Relaxed surfaces of InCd7Na12 (Cm)

Miller indices refer to the conventional cell with roughly a = 12.0 Å, b = 12.0 Å, c = 7.8 Å, beta = 90.0°. A slab's termination, or an adsorbate's site, needn't be the most stable one. Unless it was free, the lattice is the bulk crystal's, which may come from another functional.

A (241) slab (35 Cd, 5 In and 60 Na atoms), relaxed in r2SCAN+rVV10 with the first 36 atoms held:
100
Lattice="11.5709 0 0 4.453 19.3272 0 0 0 27.1505" pbc="T T F"
Na 4.434 0.046 11.208
Na 12.009 10.073 11.389
Cd 5.102 13.371 11.443
Cd 11.942 18.217 11.54
Na 12.453 6.483 11.663
Na 8.432 13.614 11.745
Na 14.673 16.148 11.675
Cd 7.036 5.063 12.1
In 8.954 10.54 12.504
Na 7.547 1.98 12.852
Na 3.547 9.083 12.933
Na 5.763 18.749 12.949
Cd 8.49 16.673 13.06
Cd 10.874 2.192 13.16
Na 3.983 5.501 13.219
Cd 10.897 12.428 13.433
Na 14.203 12.794 13.411
Na 11.556 15.528 13.399
Na 7.106 8.007 13.732
Cd 10.436 8.354 13.728
Na 9.763 5.24 13.755
Na 5.767 15.267 13.936
Cd 10.431 18.565 13.99
Cd 1.247 4.083 14.087
Na 3.978 2.014 14.222
Na 6.211 11.676 14.21
Na 13.761 18.808 14.292
Cd 12.365 10.256 14.647
In 14.283 15.734 15.051
Na 12.876 7.174 15.399
Na 6.639 4.615 15.496
Na 8.876 14.276 15.48
Cd 9.366 2.54 15.607
Cd 4.632 7.386 15.707
Na 9.312 10.695 15.766
Na 0.861 1.394 15.946
In 9.749 0.26 7.681
Na 12.886 11.084 7.807
Na 6.72 8.544 7.892
Na 12.419 5.251 8.137
Cd 4.685 11.035 8.14
Na 9.368 14.282 8.119
Na 8.508 17.933 8.055
Cd 9.335 6.475 8.18
Na 3.395 2.439 8.37
Cd 11.714 2.12 8.501
Na 3.837 14.227 8.456
Na 12.47 16.954 8.557
Na 6.57 4.969 8.687
Cd 4.161 17.382 8.741
Cd 11.392 8.279 8.906
Cd 6.752 12.785 9.104
Na 7.053 1.197 9.186
Na 3.098 8.414 9.185
Na 9.307 10.797 9.159
Cd 6.085 19.27 9.621
In 3.568 5.343 9.929
Na 9.685 3.876 10.316
Na 6.632 16.064 10.324
Cd 3.077 11.595 10.456
Na 12.018 13.598 10.506
Cd 10.002 16.317 10.536
Na 10.201 0.316 10.846
Cd 5.557 7.207 10.838
Cd 5.162 3.18 11.036
Na 8.854 7.627 10.99
Na 6.152 10.288 10.976
Na 1.788 2.859 11.236
Na 7.927 17.959 15.883
Na 3.607 10.477 16.163
Na 12.46 13.164 16.154
Cd 4.577 17.605 16.154
Na 6.653 1.15 16.323
Cd 4.22 13.558 16.281
Cd 11.311 4.42 16.625
Na 9.311 7.167 16.641
Cd 6.68 9.133 16.693
Na 3.101 4.721 16.842
Na 11.632 16.831 16.819
Cd 6.19 15.451 17.176
In 3.653 1.56 17.545
Na 9.795 0.241 17.965
Cd 3 7.986 18.044
Na 12.017 9.988 18.001
Na 6.64 12.374 17.953
Cd 9.907 12.494 18.236
Na 14.757 15.774 18.434
Cd 5.586 3.434 18.472
Na 8.814 3.841 18.592
Cd 9.613 18.639 18.556
Na 5.944 6.557 18.727
Na 6.341 18.388 18.762
Na 11.945 6.509 19.019
Cd 5.066 9.728 18.996
Cd 11.998 14.233 18.997
Na 8.931 15.517 18.989
Na 1.214 2.845 19.129
Na 3.039 12.208 19.247
Na 8.45 9.717 19.333
Cd 7.123 1.189 19.433
